Relaxed structures: R-3m Ba3Nb2O8(01-12) on I4/mmm Ba2SnO4(001)

2 cells of Ba3Nb2O8(01-12) on 6 of Ba2SnO4(001), with [01-1-1] along [010]; the film is strained by +4.7% and +3.5% in the plane and −2.9% along its normal. The learned potential PET-MAD placed the film on the substrate, for up to three pairs of terminations. DFT then relaxed up to 6 Å on each side of the interface, with the rest of the substrate held and the rest of the film rigid, and the same atoms of each slab alone.

The interface (60 Ba, 16 Nb, 136 O and 18 Sn atoms), relaxed in r2SCAN+rVV10:
230
Lattice="8.2876 0 0 0 12.4314 0 0 0 51.2" pbc="T T F"
O 4.139 0.004 6.817
O 8.283 0.004 6.817
O 4.139 4.147 6.817
O 8.283 4.147 6.817
O 4.139 8.291 6.817
O 8.283 8.291 6.817
Ba 2.072 2.072 6.914
Ba 6.216 2.072 6.914
Ba 2.072 6.216 6.914
Ba 6.216 6.216 6.914
Ba 2.072 10.36 6.914
Ba 6.216 10.36 6.914
O 2.069 0.001 8.859
Sn 4.14 0.001 8.856
O 6.213 0.001 8.859
Sn 8.284 0.001 8.856
O 4.142 2.074 8.859
O 8.286 2.074 8.859
O 2.069 4.144 8.859
Sn 4.14 4.145 8.856
O 6.213 4.144 8.859
Sn 8.284 4.145 8.856
O 4.142 6.217 8.859
O 8.286 6.217 8.859
O 2.069 8.288 8.859
Sn 4.14 8.289 8.856
O 6.213 8.288 8.859
Sn 8.284 8.289 8.856
O 4.142 10.361 8.859
O 8.286 10.361 8.859
Ba 2.067 2.071 10.801
Ba 6.211 2.071 10.801
Ba 2.067 6.215 10.801
Ba 6.211 6.215 10.801
Ba 2.067 10.359 10.801
Ba 6.211 10.359 10.801
O -0.001 0.005 10.925
O 4.143 0.005 10.925
O -0.001 4.149 10.925
O 4.143 4.149 10.925
O -0.001 8.293 10.925
O 4.143 8.293 10.925
O 2.072 2.072 13.422
O 6.216 2.072 13.422
O 2.072 6.216 13.422
O 6.216 6.216 13.422
O 2.072 10.36 13.422
O 6.216 10.36 13.422
Ba 0 0 13.546
Ba 4.144 0 13.546
Ba 0 4.144 13.546
Ba 4.144 4.144 13.546
Ba 0 8.288 13.546
Ba 4.144 8.288 13.546
O 2.072 0 15.492
O 6.216 0 15.492
O 0 2.072 15.492
Sn 2.072 2.072 15.492
O 4.144 2.072 15.492
Sn 6.216 2.072 15.492
O 2.072 4.144 15.492
O 6.216 4.144 15.492
O 0 6.216 15.492
Sn 2.072 6.216 15.492
O 4.144 6.216 15.492
Sn 6.216 6.216 15.492
O 2.072 8.288 15.492
O 6.216 8.288 15.492
O 0 10.36 15.492
Sn 2.072 10.36 15.492
O 4.144 10.36 15.492
Sn 6.216 10.36 15.492
Ba 0 0 17.439
Ba 4.144 0 17.439
Ba 0 4.144 17.439
Ba 4.144 4.144 17.439
Ba 0 8.288 17.439
Ba 4.144 8.288 17.439
O 2.072 2.072 17.563
O 6.216 2.072 17.563
O 2.072 6.216 17.563
O 6.216 6.216 17.563
O 2.072 10.36 17.563
O 6.216 10.36 17.563
O 4.162 8.262 20.023
O 8.286 8.285 19.982
O 8.267 0.021 20.079
O 4.186 0.084 20.115
O 4.181 4.064 20.128
O 8.255 4.114 20.088
Ba 2.097 2.073 20.208
Ba 6.195 2.075 20.245
Ba 2.098 6.17 20.175
Ba 6.198 6.165 20.177
Ba 2.09 10.392 20.158
Ba 6.202 10.394 20.186
O 2.072 8.261 22.023
Sn 8.277 8.275 22.01
O 2.093 0.02 22.097
O 2.089 4.141 22.13
O 0 6.212 22.058
O 4.15 6.195 22.103
Sn 4.164 8.278 22.076
O 6.23 8.269 22.071
O 8.273 10.347 22.061
O 4.143 10.359 22.051
Sn 8.279 12.423 22.143
O 8.249 2.074 22.168
Sn 4.151 4.145 22.234
Sn 8.28 4.151 22.156
Sn 4.172 12.42 22.212
O 6.216 12.417 22.239
O 6.203 4.165 22.28
O 4.18 2.072 22.358
Ba 2.016 10.234 23.89
Ba 2 2.06 23.998
Ba 1.937 6.38 24.033
Ba 6.229 6.333 24.097
O 0.015 8.242 24.051
O 4.194 8.261 24.085
O 0.062 4.205 24.186
Ba 6.34 10.192 24.188
O 0.058 12.404 24.177
Ba 6.425 2.063 24.297
O 4.1 12.252 24.304
O 4.07 4.311 24.36
O 2.021 9.498 26.341
O 2.381 1.97 26.565
Ba 3.362 11.789 26.648
Ba 3.301 4.612 26.715
O 7.331 9.279 26.734
O 7.598 2.355 26.918
O 0.841 6.644 27.07
Nb 0.691 8.541 27.162
Nb 0.913 1.953 27.703
O 4.839 6.499 27.952
O 5.007 0.371 28.267
Ba 7.204 4.934 28.309
O 4.853 3.534 28.401
O 4.457 9.714 28.422
O 1.004 0.339 28.644
Ba 6.919 10.965 28.662
O 1.212 3.397 28.836
O 0.877 9.129 28.924
Nb 4.764 7.996 29.09
Nb 4.999 1.909 29.317
O 6.327 8.099 30.075
Ba 2.747 10.902 30.203
O 3.408 7.709 30.331
O 6.504 1.955 30.377
Ba 2.883 4.907 30.379
O 3.545 1.842 30.453
O 8.174 5.164 30.792
O 8.286 11.15 30.938
Ba 0.726 1.684 31.177
Ba 0.501 7.977 31.17
O 5.265 11.143 31.232
O 5.18 4.951 31.442
Nb 6.876 4.924 32.127
Nb 6.876 11.14 32.127
O 2.3 3.387 32.748
O 2.3 9.602 32.748
O 2.267 0.189 32.767
O 2.267 6.404 32.767
Ba 4.665 1.784 32.978
Ba 4.665 8 32.978
O 7.044 0.218 33.209
O 7.031 3.418 33.212
O 7.044 6.434 33.209
O 7.031 9.634 33.212
Nb 2.446 4.892 33.84
Nb 2.446 11.107 33.84
O 4.085 4.9 34.704
O 4.085 11.116 34.704
Ba 0.38 1.811 34.83
Ba 0.38 8.027 34.83
O 1.067 4.864 35.068
O 1.067 11.08 35.068
O 5.87 1.806 35.44
O 5.87 8.021 35.44
Ba 6.557 4.912 35.682
Ba 6.557 11.128 35.682
O 2.846 1.847 35.816
O 2.846 8.063 35.816
Nb 4.491 1.816 36.67
Nb 4.491 8.032 36.67
O 8.203 0.279 37.291
O 8.169 3.296 37.31
O 8.203 6.495 37.291
O 8.169 9.512 37.31
Ba 2.28 4.892 37.521
Ba 2.28 11.108 37.521
O 4.646 0.31 37.755
O 4.658 3.326 37.752
O 4.646 6.526 37.755
O 4.658 9.541 37.752
Nb 0.06 1.784 38.382
Nb 0.06 8 38.382
O 1.706 1.836 39.205
O 1.706 8.051 39.205
Ba 6.283 4.88 39.371
Ba 6.283 11.096 39.371
O 6.994 1.708 39.657
O 6.994 7.924 39.657
O 3.422 5.185 40.021
O 3.422 11.401 40.021
Ba 4.093 1.734 40.19
Ba 4.093 7.949 40.19
O 0.496 4.832 40.342
O 0.496 11.047 40.342
Nb 2.085 4.986 41.288
Nb 2.085 11.201 41.288
O 5.619 3.571 41.624
O 5.619 9.787 41.624
Ba 8.218 2.05 42.007
Ba 8.218 8.265 42.007
O 2.399 3.342 42.135
O 2.399 9.557 42.135
O 2.186 0.358 42.28
O 2.186 6.573 42.28
O 5.794 0.384 42.542
O 5.794 6.599 42.542
Nb 6.021 4.758 43.033
Nb 6.021 10.973 43.033
O 7.739 4.263 43.381
O 7.739 10.479 43.381
Ba 3.916 1.944 43.684
Ba 3.916 8.16 43.684
O 4.888 4.207 44.364
O 4.888 10.422 44.364

The strained slab of R-3m Ba3Nb2O8(01-12) alone (24 Ba, 16 Nb and 64 O atoms), relaxed in r2SCAN+rVV10:
104
Lattice="8.2876 0 0 0 12.4314 0 0 0 32" pbc="T T F"
O 2.018 2.5 6.891
O 2.019 8.713 6.891
Ba 3.027 4.754 7.558
Ba 3.027 10.967 7.558
O 7.468 2.389 7.893
O 7.469 8.606 7.891
Nb 0.909 1.93 8.231
Nb 0.909 8.145 8.231
O 1.159 0.096 8.732
O 1.157 6.311 8.734
O 4.75 0.111 8.974
O 4.75 6.327 8.974
O 4.524 3.344 9.124
O 4.525 9.559 9.124
Ba 7.005 4.622 9.271
Ba 7.005 10.839 9.27
O 1.301 3.121 9.629
O 1.302 9.338 9.628
Nb 4.84 1.698 9.965
Nb 4.84 7.913 9.965
O 6.414 1.867 10.933
O 6.414 8.081 10.933
Ba 2.842 4.944 11.053
Ba 2.842 11.162 11.053
O 3.495 1.501 11.221
O 3.495 7.715 11.221
O 8.238 4.97 11.608
O 8.238 11.187 11.608
Ba 0.649 1.801 11.891
Ba 0.651 8.016 11.89
O 5.24 4.893 12.044
O 5.24 11.109 12.045
Nb 6.877 4.914 12.872
Nb 6.877 11.13 12.872
O 2.268 0.178 13.512
O 2.301 3.376 13.493
O 2.268 6.394 13.512
O 2.301 9.592 13.493
Ba 4.666 1.774 13.723
Ba 4.666 7.99 13.723
O 7.044 0.207 13.954
O 7.032 3.408 13.957
O 7.044 6.423 13.954
O 7.032 9.623 13.957
Nb 2.446 4.881 14.584
Nb 2.446 11.097 14.584
O 4.085 4.89 15.449
O 4.085 11.105 15.449
Ba 0.38 1.801 15.574
Ba 0.38 8.017 15.574
O 1.067 4.854 15.812
O 1.067 11.069 15.812
O 5.87 1.795 16.184
O 5.87 8.011 16.184
Ba 6.558 4.902 16.427
Ba 6.558 11.118 16.427
O 2.847 1.837 16.56
O 2.847 8.053 16.56
Nb 4.492 1.806 17.415
Nb 4.492 8.022 17.415
O 8.203 0.268 18.036
O 8.203 6.484 18.036
O 8.17 3.286 18.055
O 8.17 9.502 18.055
Ba 2.28 4.882 18.266
Ba 2.28 11.098 18.266
O 4.646 0.3 18.5
O 4.659 3.315 18.497
O 4.646 6.516 18.5
O 4.659 9.531 18.497
Nb 0.061 1.774 19.127
Nb 0.061 7.989 19.127
O 1.706 1.825 19.949
O 1.706 8.041 19.949
Ba 6.284 4.87 20.116
Ba 6.284 11.085 20.116
O 6.995 1.698 20.401
O 6.995 7.914 20.401
O 3.422 5.175 20.766
O 3.422 11.39 20.766
Ba 4.094 1.723 20.935
Ba 4.094 7.939 20.935
O 0.497 4.821 21.087
O 0.497 11.037 21.087
Nb 2.085 4.975 22.033
Nb 2.085 11.191 22.033
O 5.619 3.561 22.369
O 5.619 9.776 22.369
Ba 8.219 2.039 22.752
Ba 8.219 8.255 22.752
O 2.4 3.331 22.879
O 2.4 9.547 22.879
O 2.186 0.347 23.025
O 2.186 6.563 23.025
O 5.794 0.373 23.286
O 5.794 6.589 23.286
Nb 6.022 4.747 23.778
Nb 6.022 10.963 23.778
O 7.74 4.252 24.126
O 7.74 10.468 24.126
Ba 3.917 1.934 24.429
Ba 3.917 8.15 24.429
O 4.889 4.196 25.108
O 4.889 10.412 25.108
